Relaxed structures from a DFT study of an O vacancy near the interface of SiO2 on 4H-SiC(11-20)

They can include metastable forms and reference structures, such as a clean host or a free molecule. Learned potentials proposed many of the starting structures, and made any amorphous part.

A periodic cell (C80H4O56Si106, charge +1, net moment 1 μB), relaxed in HSE06:
246
Lattice="10.6618 0 0 0 10.0772 0 0.455 0.5969 26.1351" pbc="T T T"
C 8.095 2.115 0.541
Si 2.809 0.165 0.621
C 2.833 2.09 0.584
C 4.573 7.089 0.626
Si 4.571 5.201 0.727
Si 6.307 7.703 0.74
C 6.394 9.574 0.671
Si 8.114 0.231 0.779
Si 1.028 2.642 0.779
Si 6.326 2.741 0.779
C 0.946 4.539 0.798
C 6.349 4.635 0.813
Si 9.941 5.355 0.815
C 10.069 7.225 0.782
C 1.089 9.518 0.757
Si 1.194 7.674 0.912
Si 0.136 0.181 2.239
Si 5.446 0.169 2.229
Si 3.698 2.678 2.191
Si 9.026 2.734 2.157
C 3.699 4.564 2.244
C 7.287 7.124 2.2
C 3.679 9.629 2.198
C 0.123 2.062 2.268
C 5.467 2.055 2.265
C 9.031 4.629 2.279
Si 1.923 5.166 2.305
Si 7.261 5.236 2.32
Si 3.732 7.73 2.262
Si 9.072 7.786 2.265
C 9.022 9.667 2.263
C 2.007 7.038 2.382
C 2.798 2.067 3.739
C 8.137 2.096 3.727
Si 2.802 0.176 3.759
Si 8.136 0.205 3.792
Si 1.016 2.685 3.805
Si 6.358 2.693 3.796
C 1.025 4.567 3.824
C 6.358 4.585 3.811
Si 4.585 5.207 3.792
Si 9.92 5.217 3.824
C 4.625 7.108 3.772
C 9.926 7.118 3.798
Si 1.049 7.726 3.838
Si 6.383 7.746 3.784
C 1.033 9.614 3.769
C 6.364 9.625 3.753
Si 0.139 0.172 5.321
Si 5.466 0.174 5.309
C 0.132 2.062 5.328
C 5.467 2.067 5.316
Si 3.688 2.688 5.299
Si 9.023 2.697 5.306
C 3.694 4.579 5.316
C 9.025 4.583 5.335
Si 7.251 5.211 5.345
C 7.265 7.107 5.304
Si 3.705 7.73 5.316
Si 9.035 7.739 5.334
C 3.693 9.618 5.293
C 9.02 9.628 5.314
Si 1.92 5.206 5.35
C 1.931 7.102 5.351
Si 2.8 0.17 6.843
C 2.797 2.063 6.829
C 8.128 2.068 6.838
C 4.592 7.102 6.837
Si 6.364 7.73 6.848
C 6.355 9.617 6.837
Si 8.131 0.175 6.855
Si 1.021 2.687 6.871
Si 6.352 2.689 6.862
C 1.027 4.575 6.872
C 6.358 4.578 6.863
Si 4.584 5.207 6.859
Si 9.916 5.21 6.872
C 9.921 7.106 6.858
Si 1.034 7.729 6.877
C 1.025 9.617 6.851
C 5.459 2.062 8.39
C 10.789 2.063 8.404
Si 3.682 2.684 8.377
Si 9.015 2.688 8.392
C 3.692 4.572 8.385
C 9.023 4.576 8.392
Si 1.919 5.205 8.409
Si 7.25 5.207 8.399
C 1.924 7.101 8.397
C 7.255 7.101 8.373
Si 3.698 7.724 8.376
Si 9.028 7.728 8.394
C 3.687 9.612 8.372
C 9.017 9.617 8.383
Si 5.461 10.245 8.383
Si 10.792 10.248 8.396
C 2.786 2.053 9.896
C 8.118 2.061 9.923
Si 6.344 2.683 9.938
C 1.029 4.572 9.939
C 6.36 4.572 9.928
Si 4.585 5.2 9.924
Si 9.918 5.204 9.927
C 4.593 7.093 9.89
C 9.924 7.099 9.918
Si 1.032 7.726 9.932
Si 6.366 7.723 9.91
C 1.013 9.617 9.928
C 6.346 9.613 9.913
Si 2.789 10.239 9.915
Si 8.122 10.243 9.922
Si 1.012 2.685 9.954
Si 3.666 2.673 11.43
C 7.28 7.097 11.429
Si 3.702 7.707 11.418
C 3.675 9.596 11.445
Si 5.439 10.245 11.45
C 5.442 2.059 11.474
C 10.769 2.073 11.509
Si 9 2.683 11.467
C 3.694 4.555 11.451
C 9.032 4.571 11.452
Si 1.928 5.202 11.475
Si 7.256 5.2 11.46
C 1.928 7.096 11.452
Si 9.049 7.727 11.458
C 9.005 9.614 11.45
Si 10.778 10.252 11.473
C 2.728 2.025 12.902
C 4.649 7.026 12.878
Si 6.381 7.731 12.938
C 8.083 2.036 12.997
Si 6.328 2.677 13.033
C 1.076 4.61 13.042
C 6.375 4.56 13.007
Si 4.595 5.15 12.993
Si 9.946 5.219 12.969
C 9.95 7.101 12.997
Si 1.066 7.734 13.002
C 0.993 9.61 13.001
C 6.301 9.621 12.976
Si 2.758 10.224 12.979
Si 8.08 10.216 12.984
Si 1.012 2.713 13.064
Si 3.563 2.586 14.423
Si 3.845 7.674 14.367
Si 8.975 2.715 14.452
C 9.03 4.594 14.476
Si 7.282 5.289 14.483
C 7.256 7.147 14.479
C 2.068 7.195 14.513
Si 9.016 7.686 14.524
C 3.706 9.515 14.47
C 8.981 9.543 14.462
Si 10.691 10.203 14.506
C 5.35 2.034 14.557
C 10.721 2.023 14.599
C 3.718 4.49 14.569
Si 1.986 5.316 14.586
Si 5.435 10.213 14.563
H 8.489 9.921 15.366
H 2.867 2.078 15.62
O 4.736 7.247 15.697
O 0.956 5.044 15.812
O 6.423 5 15.841
O 9.685 6.898 15.847
O 6.184 9.448 15.811
O 3.05 9.468 15.776
O 5.463 2.688 15.851
Si 10.011 5.29 15.912
Si 6.266 7.802 15.929
Si 1.783 8.393 15.939
O 0.554 9.441 15.851
O 8.462 2.32 15.978
O 0.339 2.406 15.991
Si 4.98 4.277 15.964
Si 9.695 2.774 16.958
O 9.616 4.396 17.22
O 1.675 7.588 17.326
O 4.343 4.614 17.398
O 6.864 7.453 17.394
O 9.699 2.033 18.367
Si 7.115 8.142 18.836
O 8.552 8.897 18.812
Si 4.528 4.239 18.944
Si 1.725 7.772 18.921
O 5.817 9.071 19.119
O 3.997 2.754 19.192
O 3.301 8.003 19.216
O 6.088 4.29 19.336
O 0.618 8.901 19.308
O 3.643 10.403 19.658
O 1.387 6.466 19.828
Si 4.379 9.013 19.842
Si 9.293 2.01 19.928
O 3.699 5.23 19.889
Si 9.769 9.091 19.908
O 7.748 2.414 20.131
O 7.187 7.111 20.076
Si 3.274 1.756 20.199
O 1.69 2.021 20.227
O 9.604 0.528 20.478
Si 6.886 3.683 20.601
O 10.117 3.081 20.812
Si 2.436 5.675 20.78
O 7.751 4.882 21.242
Si 0.97 2.96 21.323
O 1.661 4.415 21.412
O 4.586 8.641 21.403
Si 7.185 6.363 21.488
O 3.702 1.893 21.75
O 5.86 3.271 21.761
O 3.042 6.569 22
O 5.706 6.399 22.159
Si 4.41 7.357 22.358
Si 4.956 2.303 22.643
O 8.194 7.011 22.589
O 1.062 2.289 22.81
O 5.776 0.99 23.06
O 7.577 9.397 23.496
Si 8.342 8.043 23.775
O 4.396 7.875 23.896
Si 6.996 0.718 24.048
O 8.057 1.935 23.961
O 4.509 3.012 24.008
O 10.028 3.698 24.056
O 9.908 8.235 24.116
Si 0.869 3.115 24.176
O 2.192 4.055 24.38
O 7.621 4.481 24.442
Si 8.656 3.209 24.762
Si 3.618 3.708 25.133
O 7.546 7.359 25.186
Si 3.942 8.349 25.356
O 4.305 5.129 25.55
Si 7.811 5.682 25.507
Si 10.313 8.999 25.488
O 0.974 9.958 25.538
O 3.85 9.979 25.476
O 6.369 0.587 25.552
O 9.139 10.106 25.611
O 0.771 2.449 25.654
H 5.99 2.982 25.739
O 9.409 5.638 25.696
O 2.472 7.735 25.72
H 1.917 5.538 26.06

A periodic cell (C80H4O56Si106), relaxed in HSE06:
246
Lattice="10.6618 0 0 0 10.0772 0 0.455 0.5969 26.1351" pbc="T T T"
C 8.101 2.112 0.527
Si 2.796 0.154 0.629
C 2.821 2.077 0.592
C 6.419 9.515 0.602
Si 8.121 0.205 0.703
Si 4.568 5.187 0.732
C 4.549 7.075 0.666
C 10.039 7.227 0.69
Si 6.342 7.616 0.656
C 1.072 9.517 0.742
Si 1.02 2.639 0.776
Si 6.328 2.721 0.775
C 0.933 4.534 0.787
C 6.332 4.591 0.83
Si 9.921 5.355 0.785
Si 1.163 7.673 0.879
Si 9.018 2.728 2.137
Si 5.449 0.144 2.157
Si 0.124 0.171 2.219
Si 3.695 2.666 2.19
C 3.681 4.551 2.248
C 7.269 7.106 2.216
Si 9.045 7.772 2.208
C 3.672 9.616 2.198
C 9.013 9.658 2.22
C 5.459 2.033 2.26
C 0.117 2.055 2.266
C 9.027 4.622 2.27
Si 1.908 5.164 2.294
Si 7.249 5.223 2.314
Si 3.714 7.712 2.251
C 1.974 7.035 2.366
Si 2.8 0.167 3.749
C 2.792 2.059 3.742
C 8.132 2.088 3.718
C 6.356 9.615 3.721
Si 8.126 0.194 3.752
Si 1.01 2.68 3.797
Si 6.349 2.68 3.783
C 1.015 4.562 3.822
C 6.348 4.572 3.816
Si 4.576 5.199 3.786
Si 9.91 5.214 3.805
C 4.609 7.099 3.775
C 9.913 7.116 3.767
Si 1.033 7.721 3.82
Si 6.378 7.731 3.76
C 1.026 9.61 3.76
Si 0.132 0.168 5.306
Si 5.463 0.167 5.281
C 0.127 2.059 5.327
C 5.462 2.059 5.315
Si 3.683 2.683 5.293
Si 9.015 2.693 5.29
C 3.686 4.574 5.32
C 9.018 4.582 5.33
Si 1.912 5.204 5.341
Si 7.242 5.208 5.336
C 1.92 7.1 5.346
C 7.252 7.104 5.306
Si 3.698 7.724 5.309
Si 9.023 7.734 5.306
C 3.688 9.613 5.292
C 9.013 9.626 5.294
Si 2.798 0.168 6.837
Si 8.127 0.173 6.836
C 2.794 2.063 6.834
C 8.125 2.068 6.835
C 4.584 7.101 6.843
C 9.913 7.108 6.846
Si 6.359 7.728 6.84
C 1.02 9.617 6.848
C 6.351 9.617 6.828
Si 1.017 2.687 6.864
Si 6.348 2.687 6.853
C 1.022 4.576 6.874
C 6.353 4.577 6.866
Si 4.578 5.207 6.856
Si 9.91 5.211 6.86
Si 1.028 7.728 6.869
C 5.458 2.064 8.391
C 10.787 2.067 8.406
Si 3.68 2.686 8.375
Si 9.012 2.691 8.383
C 3.689 4.576 8.392
C 9.021 4.58 8.391
Si 1.915 5.208 8.406
Si 7.246 5.21 8.395
C 1.919 7.105 8.402
C 7.25 7.105 8.377
Si 3.695 7.726 8.378
Si 9.025 7.731 8.383
C 3.684 9.615 8.378
C 9.013 9.62 8.376
Si 5.46 10.247 8.374
Si 10.79 10.25 8.389
C 2.786 2.06 9.904
C 8.119 2.067 9.923
Si 6.343 2.689 9.935
C 1.029 4.58 9.947
C 6.36 4.578 9.933
Si 4.584 5.206 9.928
Si 9.916 5.211 9.922
C 4.59 7.1 9.904
C 9.922 7.106 9.918
Si 1.032 7.731 9.937
Si 6.365 7.73 9.912
C 1.012 9.623 9.931
C 6.345 9.619 9.914
Si 2.79 10.244 9.919
Si 8.122 10.249 9.914
Si 1.012 2.691 9.953
Si 3.666 2.682 11.435
C 7.279 7.108 11.44
Si 3.704 7.716 11.436
C 5.443 2.069 11.476
C 10.772 2.083 11.515
Si 9.001 2.693 11.463
C 3.696 4.566 11.464
C 9.034 4.582 11.456
Si 1.93 5.213 11.482
Si 7.256 5.211 11.463
C 1.93 7.107 11.471
Si 9.051 7.737 11.457
C 3.676 9.606 11.46
C 9.005 9.624 11.45
Si 5.44 10.255 11.45
Si 10.781 10.26 11.474
C 2.732 2.038 12.914
C 4.644 7.043 12.912
C 8.083 2.049 12.995
Si 6.329 2.691 13.031
C 6.377 4.575 13.016
Si 4.596 5.164 13.007
Si 9.951 5.232 12.97
C 9.958 7.115 13
Si 1.076 7.747 13.028
Si 6.381 7.744 12.95
C 0.997 9.623 13.009
C 6.299 9.634 12.982
Si 2.762 10.235 12.997
Si 8.08 10.229 12.983
Si 1.014 2.728 13.068
C 1.082 4.627 13.055
Si 3.568 2.602 14.433
Si 8.974 2.732 14.447
Si 3.859 7.69 14.421
C 9.034 4.612 14.476
Si 7.287 5.309 14.49
C 7.266 7.168 14.491
Si 9.026 7.701 14.521
C 3.705 9.53 14.505
C 8.987 9.558 14.46
Si 10.693 10.225 14.505
C 5.355 2.05 14.556
C 10.718 2.043 14.598
C 3.725 4.505 14.592
Si 1.991 5.332 14.608
C 2.073 7.216 14.573
Si 5.438 10.232 14.571
H 8.493 9.936 15.363
H 2.879 2.089 15.633
O 4.78 7.287 15.749
O 0.959 5.055 15.832
O 9.703 6.917 15.843
O 3.058 9.484 15.821
O 6.21 9.49 15.817
O 5.484 2.698 15.851
O 6.437 5.018 15.852
Si 10.013 5.308 15.914
O 0.556 9.488 15.859
O 8.456 2.337 15.97
O 0.33 2.428 15.99
Si 5 4.284 15.982
Si 6.319 7.848 15.963
Si 1.771 8.431 16.01
Si 9.684 2.796 16.954
O 9.603 4.417 17.217
O 4.391 4.598 17.429
O 7.027 7.555 17.397
O 1.577 7.73 17.45
O 9.677 2.058 18.359
Si 7.143 8.081 18.936
Si 4.603 4.242 18.981
Si 1.664 7.75 19.065
O 5.814 8.981 19.131
O 3.939 2.827 19.281
O 6.171 4.184 19.331
O 3.228 8.052 19.331
O 8.551 8.831 19.251
O 3.784 10.441 19.625
O 0.521 8.714 19.7
O 1.461 6.334 19.835
Si 9.371 2.101 19.944
O 3.883 5.331 19.907
Si 4.395 9.002 19.888
O 7.073 6.909 20.029
O 7.823 2.404 20.235
Si 3.314 1.729 20.252
O 1.717 1.909 20.279
Si 9.745 9.154 20.344
O 9.765 0.674 20.549
O 10.238 3.223 20.717
Si 6.908 3.647 20.667
Si 2.575 5.643 20.796
Si 1.044 2.948 21.317
O 7.756 4.833 21.341
O 1.891 4.317 21.395
O 4.629 8.639 21.441
Si 7.236 6.341 21.531
O 3.731 1.785 21.807
O 5.815 3.24 21.76
O 3.116 6.556 22.027
O 5.792 6.425 22.266
O 8.347 7.094 22.424
Si 4.477 7.359 22.415
Si 9.088 8.529 22.594
Si 5.002 2.215 22.681
O 1.019 2.299 22.808
O 5.894 0.935 23.012
O 7.97 9.588 23.109
O 10.197 8.424 23.814
Si 7.196 0.666 23.928
O 8.077 2.03 23.944
O 4.411 7.891 23.93
O 4.527 2.918 24.042
O 10.04 3.767 24.058
Si 0.857 3.133 24.179
O 2.217 4.025 24.365
O 7.595 4.565 24.445
Si 8.645 3.305 24.76
Si 3.634 3.669 25.136
Si 10.315 8.998 25.329
Si 3.961 8.35 25.394
O 6.486 10.467 25.388
Si 7.765 5.781 25.528
O 7.442 7.396 25.462
O 0.972 9.97 25.529
O 3.875 9.986 25.498
O 9.147 10.11 25.509
O 0.756 2.457 25.65
O 4.314 5.091 25.551
H 6.011 2.886 25.743
O 9.373 5.629 25.695
O 2.471 7.747 25.704
H 1.917 5.528 26.053

A periodic cell (C160H8O113Si212, charge +2), relaxed in HSE06:
493
Lattice="10.6618 10.0772 0 -10.6618 10.0772 0 0.455 0.5969 26.1351" pbc="T T T"
C -2.551 12.202 0.537
C 4.577 7.1 0.622
C -4.249 9.541 0.611
Si -7.849 10.252 0.635
Si 2.807 10.251 0.615
C -7.835 12.178 0.593
C 2.842 12.18 0.575
C 8.09 12.214 0.553
Si 4.569 5.211 0.732
C -6.105 7.104 0.673
C -0.605 7.232 0.74
Si -4.312 7.639 0.675
C 1.088 9.525 0.746
C 6.399 9.588 0.687
Si -2.543 10.292 0.729
Si 1.024 2.652 0.787
C 0.936 4.544 0.793
C -4.321 4.624 0.85
Si -0.739 5.363 0.803
Si 6.305 7.721 0.752
C -9.57 9.534 0.77
Si 8.116 10.333 0.786
Si 1.034 12.727 0.766
Si -4.323 12.815 0.777
Si 6.32 12.839 0.8
C 0.945 14.627 0.797
C -4.318 14.717 0.809
Si 4.579 15.3 0.756
Si -0.719 15.449 0.823
C -0.587 17.32 0.793
Si 1.182 7.681 0.883
Si 1.202 17.765 0.925
Si -1.631 12.811 2.149
Si 0.137 0.188 2.248
Si -1.641 2.749 2.162
C 3.695 4.569 2.246
C -3.383 7.126 2.231
C 7.288 7.127 2.203
Si -1.606 7.781 2.242
C -6.98 9.635 2.205
C 3.677 9.632 2.196
C -1.641 9.667 2.236
Si -5.205 10.238 2.168
Si 0.133 10.255 2.225
Si 5.442 10.253 2.239
Si -6.96 12.758 2.193
Si 3.699 12.761 2.195
C 0.12 2.068 2.274
C -1.631 4.635 2.285
Si -3.405 5.244 2.334
Si 1.916 5.171 2.299
Si -6.928 7.731 2.268
Si 3.722 7.735 2.255
C 9.022 9.676 2.269
C -5.192 12.134 2.26
C 0.129 12.141 2.255
C 5.462 12.13 2.28
C 3.692 14.642 2.26
C -1.631 14.709 2.28
Si 1.922 15.249 2.311
Si -3.401 15.313 2.318
Si -1.589 17.872 2.272
C 1.997 7.042 2.364
C 2.002 17.12 2.396
C -4.299 9.626 3.728
C -7.863 12.146 3.742
C 2.796 12.142 3.741
C -2.521 12.17 3.721
C 8.135 12.174 3.736
Si 1.017 2.688 3.807
C -4.307 4.582 3.83
C 1.024 4.568 3.825
Si -0.744 5.22 3.821
Si 4.583 5.206 3.79
C -6.038 7.107 3.785
C -0.735 7.12 3.786
C 4.62 7.107 3.768
Si -4.272 7.741 3.777
Si 1.044 7.725 3.826
Si 6.38 7.745 3.784
C -9.626 9.615 3.776
C 1.031 9.613 3.763
C 6.363 9.623 3.759
Si -7.853 10.253 3.759
Si -2.528 10.276 3.767
Si 2.797 10.252 3.756
Si 8.134 10.285 3.796
Si -4.303 12.764 3.789
Si 1.016 12.76 3.799
Si 6.355 12.773 3.805
C 1.02 14.642 3.828
C -4.306 14.659 3.809
Si -0.744 15.293 3.825
Si 4.585 15.285 3.8
C -0.739 17.196 3.804
Si 1.047 17.803 3.844
Si 0.14 0.169 5.322
C 0.132 2.059 5.331
Si -1.64 2.696 5.307
C -1.637 4.581 5.341
C 3.693 4.574 5.317
Si 1.919 5.203 5.347
C -3.398 7.106 5.315
C 1.929 7.098 5.346
C 7.262 7.101 5.306
Si -6.954 7.724 5.318
Si -1.629 7.733 5.324
Si 3.702 7.725 5.312
C -6.967 9.614 5.295
C -1.643 9.623 5.303
C 3.691 9.613 5.292
C 9.021 9.624 5.317
Si -5.192 10.244 5.29
Si 0.136 10.243 5.312
Si 5.464 10.247 5.311
C -5.193 12.138 5.314
C 0.132 12.133 5.324
C 5.465 12.137 5.325
Si -6.972 12.761 5.297
Si -1.64 12.766 5.298
Si 3.687 12.761 5.299
C 3.692 14.65 5.325
C -1.64 14.654 5.336
Si -3.412 15.282 5.341
Si -1.629 17.812 5.335
Si -3.412 5.21 5.351
Si 1.919 15.278 5.351
C 1.931 17.174 5.358
C -6.068 7.093 6.845
C 4.59 7.093 6.837
Si -4.295 7.721 6.849
Si 6.362 7.721 6.846
C -4.306 9.609 6.832
C 1.023 9.608 6.849
C 6.355 9.608 6.841
Si -7.858 10.238 6.841
Si -2.531 10.241 6.845
Si 2.798 10.238 6.84
C -7.863 12.132 6.831
C -2.533 12.134 6.836
C 2.797 12.131 6.832
C 8.129 12.138 6.844
Si 1.022 2.679 6.87
C -4.303 4.57 6.874
C 1.028 4.567 6.875
Si -0.745 5.203 6.873
Si 4.583 5.198 6.856
C -0.741 7.099 6.858
Si 1.033 7.72 6.873
C -9.635 9.608 6.854
Si 8.13 10.245 6.854
Si -4.309 12.755 6.857
Si 1.02 12.754 6.865
Si 6.352 12.759 6.866
C -4.306 14.645 6.862
C 1.026 14.642 6.874
Si -0.746 15.277 6.869
Si 4.585 15.276 6.862
C -0.741 17.174 6.859
Si 1.036 17.796 6.878
C 0.128 2.051 8.407
Si -1.646 2.677 8.393
C -1.637 4.564 8.401
C 3.692 4.559 8.385
Si -3.411 5.196 8.404
Si 1.918 5.193 8.409
C -3.405 7.089 8.382
C 1.922 7.088 8.4
C 7.255 7.088 8.374
Si -6.96 7.71 8.378
Si -1.633 7.714 8.395
Si 3.696 7.711 8.373
C -6.972 9.598 8.374
C -1.645 9.603 8.381
C 3.685 9.599 8.374
C 9.017 9.604 8.383
Si -5.197 10.231 8.378
Si 0.129 10.234 8.391
Si 5.46 10.233 8.382
C -5.201 12.125 8.39
C 0.128 12.127 8.402
C 5.46 12.126 8.396
Si -6.977 12.748 8.374
Si 3.683 12.748 8.376
Si -1.647 12.75 8.386
C -1.639 14.639 8.39
C 3.694 14.636 8.391
Si -3.412 15.27 8.395
Si 1.92 15.268 8.407
C 1.926 17.164 8.4
Si -1.633 17.792 8.391
Si 0.132 20.312 8.393
C -4.298 4.555 9.938
C 1.029 4.554 9.946
Si -0.744 5.187 9.935
Si 4.585 5.183 9.919
C -6.064 7.075 9.897
C -0.738 7.081 9.929
C 4.592 7.077 9.891
Si -4.291 7.706 9.916
Si 1.031 7.708 9.935
Si 6.365 7.707 9.906
C -9.645 9.599 9.928
C -4.313 9.595 9.916
C 1.012 9.6 9.929
C 6.345 9.597 9.915
Si -7.867 10.221 9.913
Si -2.537 10.223 9.92
Si 2.788 10.222 9.913
Si 8.122 10.227 9.916
C -7.874 12.113 9.897
C -2.542 12.119 9.92
C 2.787 12.114 9.898
C 8.12 12.121 9.927
Si -4.316 12.742 9.935
Si 1.013 12.744 9.948
Si 6.345 12.745 9.94
C -4.302 14.631 9.926
C 1.031 14.631 9.94
Si -0.743 15.263 9.92
Si 4.589 15.26 9.925
C -0.735 17.158 9.917
Si 1.036 17.784 9.93
Si 1.016 2.668 9.951
C 3.693 4.534 11.448
C -3.379 7.076 11.442
C 7.281 7.077 11.428
Si -6.952 7.685 11.424
Si 3.699 7.687 11.417
C -6.979 9.575 11.446
C 3.672 9.577 11.448
C 9.007 9.593 11.445
Si 5.435 10.226 11.446
Si -6.991 12.729 11.426
Si 3.666 12.73 11.429
C -1.628 14.627 11.447
Si -1.611 17.784 11.45
C 0.11 2.05 11.512
Si -1.66 2.661 11.466
C -1.628 4.547 11.471
Si -3.404 5.18 11.469
Si 1.927 5.181 11.479
C 1.925 7.075 11.463
Si -1.611 7.702 11.471
C -1.655 9.59 11.457
Si -5.216 10.224 11.452
Si 0.117 10.229 11.471
C -5.216 12.116 11.475
C 0.109 12.129 11.506
C 5.443 12.117 11.479
Si -1.66 12.738 11.458
C 3.699 14.612 11.455
Si -3.404 15.257 11.453
Si 1.933 15.258 11.472
C 1.937 17.15 11.453
Si 0.12 20.305 11.464
C -6.006 7.004 12.893
C 4.643 7.005 12.88
Si 6.374 7.709 12.929
C -7.924 12.076 12.902
C 2.728 12.079 12.902
Si 4.595 5.129 12.983
Si -0.715 5.181 12.993
C -0.712 7.063 13.023
Si -4.272 7.707 12.952
Si 1.064 7.705 13.015
C -4.357 9.598 12.987
C 0.99 9.583 13.005
C 6.295 9.599 12.975
Si -7.889 10.198 12.975
Si -2.576 10.186 12.992
Si 2.754 10.2 12.981
Si 8.074 10.186 12.97
C -2.578 12.088 12.99
C 8.081 12.081 12.998
Si -4.331 12.731 13.031
Si 6.324 12.73 13.036
C -4.285 14.615 13.002
C 6.38 14.612 13.021
C 1.081 14.668 13.041
Si 4.598 15.205 12.995
Si -0.71 15.275 12.955
C -0.704 17.156 12.989
Si 1.078 17.782 12.996
C 1.006 19.654 12.992
Si 1.026 2.684 13.055
C 1.077 4.579 13.055
Si 1.012 12.769 13.055
Si -1.683 2.656 14.447
Si 3.836 7.645 14.371
Si -6.797 7.653 14.387
C 8.98 9.512 14.444
Si -7.088 12.642 14.42
Si 3.558 12.64 14.422
Si -1.686 12.777 14.431
C -1.635 4.528 14.518
Si -3.382 5.255 14.504
C -3.397 7.113 14.5
C 7.256 7.126 14.468
C 2.059 7.161 14.54
C -6.944 9.496 14.474
C -1.676 9.504 14.478
C 3.698 9.486 14.477
Si 0.027 10.183 14.505
C -1.624 14.659 14.461
Si -3.374 15.345 14.469
C 2.08 17.254 14.523
Si -1.647 17.737 14.502
Si 0.03 20.232 14.47
C 0.07 1.966 14.576
C 3.722 4.467 14.555
Si 1.986 5.281 14.598
Si -1.634 7.637 14.557
Si -5.213 10.193 14.576
Si 5.428 10.189 14.559
C -5.303 12.092 14.565
C 0.056 12.083 14.585
C 5.345 12.088 14.563
C 3.719 14.543 14.568
Si 1.99 15.372 14.585
H 8.485 9.885 15.346
H -2.167 9.893 15.377
H -7.784 12.142 15.62
H 2.865 12.136 15.623
O -5.905 7.239 15.728
O 4.739 7.221 15.696
O 0.963 4.959 15.834
O -4.461 9.428 15.826
O 3.052 9.436 15.791
O 6.186 9.426 15.806
O -7.623 9.467 15.771
O -4.224 15.062 15.832
O 0.958 15.121 15.815
O -0.977 16.974 15.84
O 0.539 19.503 15.848
O -4.237 4.966 15.865
O -0.981 6.8 15.887
Si 6.266 7.778 15.909
O 0.555 9.431 15.854
O 5.461 12.741 15.861
O -5.202 12.757 15.858
Si -5.675 14.352 15.941
Si -0.65 15.365 15.895
Si 1.784 18.461 15.928
O 0.393 2.26 15.998
Si -0.643 5.191 15.957
Si -4.365 7.783 15.96
Si 1.774 8.375 15.96
O 8.495 12.266 15.99
O -2.209 12.395 15.954
O 0.332 12.488 15.97
Si 4.972 14.332 15.964
Si -0.91 2.604 16.922
Si -0.977 12.866 16.923
O -1.061 14.484 17.201
O -0.974 4.195 17.277
O 4.327 4.683 17.341
O -3.698 7.437 17.405
O 6.856 7.457 17.392
O 1.608 7.604 17.364
O 4.309 14.709 17.372
O 1.671 17.72 17.358
O -0.975 12.145 18.334
O -0.934 1.662 18.366
O 8.39 9.291 18.432
Si 7.1 8.3 18.742
Si 4.449 4.421 18.909
Si 1.616 7.896 18.949
Si -3.539 8.094 18.887
Si 1.586 18.147 18.901
O -2.162 8.947 18.97
Si 9.682 9.987 19.031
Si 4.408 14.582 18.96
O 0.394 19.294 18.995
O -4.92 8.906 19.058
O 5.746 9.085 19.097
O 3.154 8.281 19.222
O -6.949 13.125 19.23
O -7.624 8.598 19.287
O 0.489 8.998 19.304
O -4.672 14.446 19.341
O 3.848 13.171 19.412
O 5.957 14.641 19.415
O 3.807 10.678 19.571
O 3.543 15.738 19.671
O 3.705 5.553 19.761
Si 4.311 9.195 19.829
O -6.461 10.75 19.774
O 1.336 6.601 19.896
Si -6.255 9.181 19.89
Si -1.404 12.256 19.881
O 7.754 12.794 19.877
O 1.25 16.947 19.935
Si -1.432 2.175 19.986
O 7.513 7.445 20.04
Si -0.943 9.286 19.998
O -2.944 12.665 20.058
O -3.44 7.102 20.15
O 1.64 12.144 20.245
O 1.744 1.861 20.33
Si -7.293 11.985 20.281
Si 3.237 11.979 20.263
O 9.369 10.704 20.455
O -1.104 10.808 20.483
Si -3.798 13.915 20.586
Si 6.791 13.909 20.576
O -0.434 3.176 20.683
Si 2.455 5.794 20.749
O -0.568 13.357 20.711
Si 2.337 16.008 20.722
O -2.912 15.162 21.081
O 1.645 14.647 21.219
Si 1.065 2.973 21.3
O 1.791 4.411 21.267
O -2.969 4.901 21.349
Si 0.93 13.194 21.252
O -1.005 8.473 21.384
O -6.094 8.69 21.414
O 4.447 8.838 21.4
Si -3.39 16.657 21.385
Si -3.506 6.402 21.599
O 5.85 13.224 21.654
O 3.632 11.983 21.828
O -6.915 12.219 21.826
O -4.705 13.497 21.838
O 5.749 6.66 21.933
O 3.074 6.628 22
O 2.984 16.754 22.007
O -5.036 6.404 22.141
Si 4.41 7.502 22.309
Si -6.281 7.413 22.384
O -2.426 17.177 22.578
O -2.567 7.026 22.747
Si 4.938 12.378 22.659
Si -5.588 12.47 22.695
O 1.021 12.556 22.741
O 1.014 2.362 22.792
Si -1.708 8.392 22.827
O -4.769 11.123 22.991
O 5.755 11.074 23.096
O -2.745 9.579 23.155
O 7.604 9.461 23.502
Si 8.355 8.1 23.796
O -6.275 7.916 23.913
O 4.442 7.917 23.875
Si -3.499 10.77 23.933
O -2.541 12.081 23.944
O -0.548 8.322 23.959
O 8.021 12.093 23.974
O 4.557 13.174 23.989
O -0.653 3.74 24.058
Si 6.998 10.845 24.075
O -6.06 13.104 24.085
O -0.619 13.888 24.093
O -0.738 18.348 24.129
Si 0.848 3.161 24.188
Si 0.877 13.288 24.166
O 2.218 4.043 24.352
O 2.227 14.184 24.365
O -3.04 14.598 24.438
O -3.077 4.566 24.473
Si -2.042 3.303 24.787
Si -1.985 13.339 24.775
Si 3.63 3.714 25.15
Si 3.644 13.823 25.137
O 7.541 7.393 25.175
Si 3.954 8.366 25.346
Si -6.699 8.366 25.395
Si -0.36 8.992 25.411
O -4.19 10.51 25.399
Si -2.888 5.802 25.539
O -3.205 7.42 25.489
O -6.791 10.003 25.496
O 0.972 9.96 25.54
O 3.859 9.995 25.469
O -1.509 10.123 25.545
Si -2.86 15.791 25.509
Si -0.341 19.103 25.508
O 4.291 5.149 25.559
O 9.14 10.131 25.617
O 6.372 10.679 25.57
O 0.798 12.555 25.612
O 4.311 15.238 25.571
O 0.977 20.065 25.552
O 0.762 2.477 25.651
O -1.278 5.641 25.702
O 2.487 7.746 25.698
H -4.639 12.999 25.743
O -1.266 15.763 25.711
O 2.473 17.843 25.726
H 5.987 13.062 25.762
H 1.913 5.542 26.057
H 1.922 15.636 26.067
